Relaxed structures: C2/m NbAs2(20-1) on C2/m TaAs2(10-1)

5 cells of NbAs2(20-1) on 4 of TaAs2(10-1), with [1-52] along [121]; the film is strained by +2.2% and −0.7% in the plane and −0.1% along its normal. The learned potential PET-MAD placed the film on the substrate, for up to three pairs of terminations. DFT then relaxed up to 6 Å on each side of the interface, with the rest of the substrate held and the rest of the film rigid, and the same atoms of each slab alone.

The interface (124 As, 30 Nb and 32 Ta atoms), relaxed in r2SCAN+rVV10:
186
Lattice="6.8122 8.6994 0 -6.8122 8.6994 0 0 0 40.32" pbc="T T F"
As -3.407 8.261 6.634
As -0.001 8.261 6.634
As 3.405 8.261 6.634
As -0.001 16.96 6.634
As -0.004 3.187 7.105
As -3.41 11.886 7.105
As -0.004 11.886 7.105
As 3.402 11.886 7.105
Ta -5.116 10.029 7.806
Ta -1.71 10.029 7.806
Ta 1.696 10.029 7.806
Ta 5.103 10.029 7.806
Ta -5.113 7.108 8.35
Ta -1.706 7.108 8.35
Ta 1.7 7.108 8.35
Ta 5.106 7.108 8.35
As -3.405 5.057 8.672
As 0.001 5.057 8.672
As 3.408 5.057 8.672
As 0.001 13.756 8.672
As -0.004 0.095 9.537
As -3.41 8.794 9.537
As -0.004 8.794 9.537
As 3.402 8.794 9.537
As -1.704 2.545 10.165
As 1.702 2.545 10.165
As -1.704 11.244 10.165
As 1.702 11.244 10.165
As -1.706 6.249 10.833
As 1.7 6.249 10.833
As -1.706 14.949 10.833
As 1.7 14.949 10.833
Ta -0.002 4.282 11.324
Ta -3.408 12.982 11.324
Ta -0.002 12.981 11.324
Ta 3.404 12.982 11.324
Ta 0 1.329 11.91
Ta -3.406 10.028 11.91
Ta 0 10.028 11.91
Ta 3.406 10.028 11.91
As -5.109 8.058 12.443
As -1.703 8.058 12.443
As 1.703 8.058 12.443
As 5.109 8.058 12.443
As -1.703 3.064 13.088
As 1.703 3.064 13.088
As -1.703 11.764 13.088
As 1.703 11.764 13.088
As -3.406 5.495 13.799
As 0 5.495 13.799
As 3.406 5.495 13.799
As 0 14.194 13.799
As 0 0.502 14.444
As -3.406 9.201 14.444
As 0 9.201 14.444
As 3.406 9.201 14.444
Ta -5.109 7.231 14.977
Ta -1.703 7.231 14.977
Ta 1.703 7.231 14.977
Ta 5.109 7.231 14.977
Ta -1.701 4.273 15.549
Ta 1.714 4.28 15.544
Ta 1.69 12.981 15.545
Ta -1.704 12.996 15.58
As -3.39 11.025 16.012
As -0.021 11.026 16.011
As 3.404 11.022 16.047
As 0.009 2.316 16.066
As -3.414 6.003 16.729
As 0.01 6.001 16.718
As 3.406 6.045 16.723
As -0.002 14.743 16.729
As -1.713 8.402 17.397
As -5.049 8.471 17.381
As 1.652 8.479 17.363
As 5.11 8.544 17.378
As -1.699 3.48 18.125
As 1.782 3.497 18.113
As 1.617 12.207 18.11
As -1.704 12.284 18.249
Ta -3.343 10.208 18.469
Ta -0.064 10.203 18.473
Ta 0.062 1.564 18.608
Ta 3.344 10.286 18.577
Ta 3.383 7.355 19.13
Ta 0.022 16.062 19.134
Ta -3.396 7.124 19.211
Ta -0.004 7.13 19.164
As 1.893 5.319 19.734
As 1.537 14.004 19.736
As -1.717 5.158 19.851
As -1.722 14.242 19.862
As -4.921 9.032 20.115
As 1.564 9.018 20.083
As -1.694 9.095 20.197
As 5.067 9.13 20.188
As 0.056 2.411 21.694
As 3.241 11.16 21.669
As 0.202 6.054 21.849
As 3.085 4.074 21.924
As -3.641 6.086 21.912
As 0.347 12.844 21.87
As 0.049 16.24 21.895
As 3.228 7.501 21.97
As 0.429 9.404 22.191
As -3.8 9.418 22.294
Nb -1.776 4.249 22.515
Nb -1.726 11.037 22.559
Nb -1.746 14.43 22.626
Nb -1.717 7.743 22.654
Nb 5.013 9.364 22.742
Nb 1.029 4.146 23.678
Nb 1.082 14.617 23.745
Nb 1.13 7.583 23.843
Nb -5.845 9.405 23.798
Nb 1.185 11.191 23.799
As 3.025 5.811 24.328
As -3.802 7.647 24.342
As -3.817 11.16 24.32
As 3.075 12.912 24.315
As 3.013 9.378 24.394
As -0.95 2.473 24.529
As -0.901 5.92 24.528
As -0.853 12.809 24.52
As 5.884 7.572 24.587
As -0.884 9.414 24.576
As 0.786 4.159 26.447
As 0.806 7.633 26.503
As -6.029 9.39 26.473
As 0.815 11.128 26.495
As 0.796 14.605 26.47
As -3.103 4.159 26.679
As 3.71 5.899 26.679
As -3.103 7.639 26.679
As 3.71 9.379 26.679
As -3.103 11.119 26.679
Nb -1.162 2.421 27.279
Nb -1.162 5.901 27.279
Nb 5.651 7.64 27.279
Nb -1.162 9.38 27.279
Nb -1.162 12.86 27.279
Nb 1.648 2.43 28.385
Nb 1.649 5.91 28.385
Nb -5.164 7.649 28.385
Nb 1.649 9.389 28.385
Nb 1.649 12.869 28.385
As -3.223 5.907 28.979
As 3.589 7.646 28.979
As -3.223 9.386 28.979
As 3.589 11.126 28.979
As -3.223 12.866 28.979
As -0.314 0.689 29.196
As -0.314 4.169 29.196
As -0.314 7.649 29.196
As -0.314 11.128 29.196
As -0.314 14.608 29.196
As 1.421 2.43 31.096
As 1.421 5.91 31.096
As -5.392 7.65 31.096
As 1.421 9.39 31.096
As 1.421 12.869 31.096
As -2.518 5.908 31.316
As 4.294 7.648 31.316
As -2.518 9.387 31.316
As 4.294 11.127 31.316
As -2.518 12.867 31.316
Nb -0.576 4.168 31.899
Nb -0.576 7.647 31.899
Nb 6.236 9.387 31.899
Nb -0.576 11.127 31.899
Nb -0.576 14.607 31.899
Nb 2.268 4.17 32.997
Nb -4.544 5.91 32.997
Nb 2.268 7.65 32.997
Nb -4.545 9.389 32.997
Nb 2.268 11.129 32.997
As -2.665 4.171 33.595
As 4.147 5.911 33.595
As -2.665 7.651 33.595
As 4.147 9.391 33.595
As -2.665 11.131 33.595
As 0.379 2.428 33.752
As 0.379 5.907 33.752
As 0.379 9.387 33.752
As 0.379 12.867 33.752
As 0.379 16.347 33.752

The strained slab of C2/m NbAs2(20-1) alone (60 As and 30 Nb atoms), relaxed in r2SCAN+rVV10:
90
Lattice="6.8122 8.6994 0 -6.8122 8.6994 0 0 0 25.6" pbc="T T F"
As 0.202 2.41 6.843
As 0.202 5.89 6.843
As 0.202 9.37 6.843
As 0.202 12.85 6.843
As 0.202 16.329 6.843
As 3.213 4.15 7.004
As -3.599 5.89 7.004
As 3.213 7.63 7.004
As -3.599 9.37 7.004
As 3.213 11.11 7.004
Nb -1.713 4.15 7.627
Nb -1.713 7.63 7.627
Nb 5.099 9.37 7.627
Nb -1.713 11.11 7.627
Nb -1.713 14.59 7.627
Nb 1.083 4.15 8.728
Nb 1.083 7.63 8.728
Nb -5.729 9.37 8.728
Nb 1.083 11.11 8.728
Nb 1.083 14.59 8.728
As 3.039 5.89 9.268
As -3.774 7.63 9.268
As 3.039 9.37 9.268
As -3.774 11.11 9.268
As 3.039 12.85 9.268
As -0.864 2.41 9.52
As -0.864 5.89 9.52
As 5.948 7.63 9.52
As -0.864 9.37 9.52
As -0.864 12.85 9.52
As 0.813 4.152 11.439
As 0.813 7.631 11.439
As -5.999 9.371 11.439
As 0.813 11.111 11.439
As 0.813 14.591 11.439
As -3.083 4.146 11.651
As 3.729 5.886 11.651
As -3.083 7.626 11.651
As 3.729 9.366 11.651
As -3.083 11.106 11.651
Nb -1.142 2.408 12.251
Nb -1.142 5.888 12.251
Nb 5.67 7.628 12.251
Nb -1.142 9.368 12.251
Nb -1.142 12.847 12.251
Nb 1.668 2.417 13.356
Nb 1.668 5.897 13.356
Nb -5.145 7.637 13.356
Nb 1.668 9.377 13.356
Nb 1.668 12.856 13.356
As -3.204 5.894 13.951
As 3.608 7.634 13.951
As -3.204 9.374 13.951
As 3.608 11.114 13.951
As -3.204 12.854 13.951
As -0.295 0.676 14.168
As -0.295 4.156 14.168
As -0.295 7.636 14.168
As -0.295 11.116 14.168
As -0.295 14.595 14.168
As 1.44 2.417 16.068
As 1.44 5.897 16.068
As -5.372 7.637 16.068
As 1.44 9.377 16.068
As 1.44 12.857 16.068
As -2.499 5.895 16.287
As 4.314 7.635 16.287
As -2.499 9.375 16.287
As 4.314 11.115 16.287
As -2.499 12.855 16.287
Nb -0.557 4.155 16.87
Nb -0.557 7.635 16.87
Nb 6.255 9.375 16.87
Nb -0.557 11.115 16.87
Nb -0.557 14.594 16.87
Nb 2.287 4.157 17.969
Nb -4.525 5.897 17.969
Nb 2.287 7.637 17.969
Nb -4.525 9.377 17.969
Nb 2.287 11.117 17.969
As -2.646 4.159 18.567
As 4.167 5.899 18.567
As -2.646 7.639 18.567
As 4.167 9.379 18.567
As -2.646 11.118 18.567
As 0.398 2.415 18.724
As 0.398 5.895 18.724
As 0.398 9.374 18.724
As 0.398 12.854 18.724
As 0.398 16.334 18.724
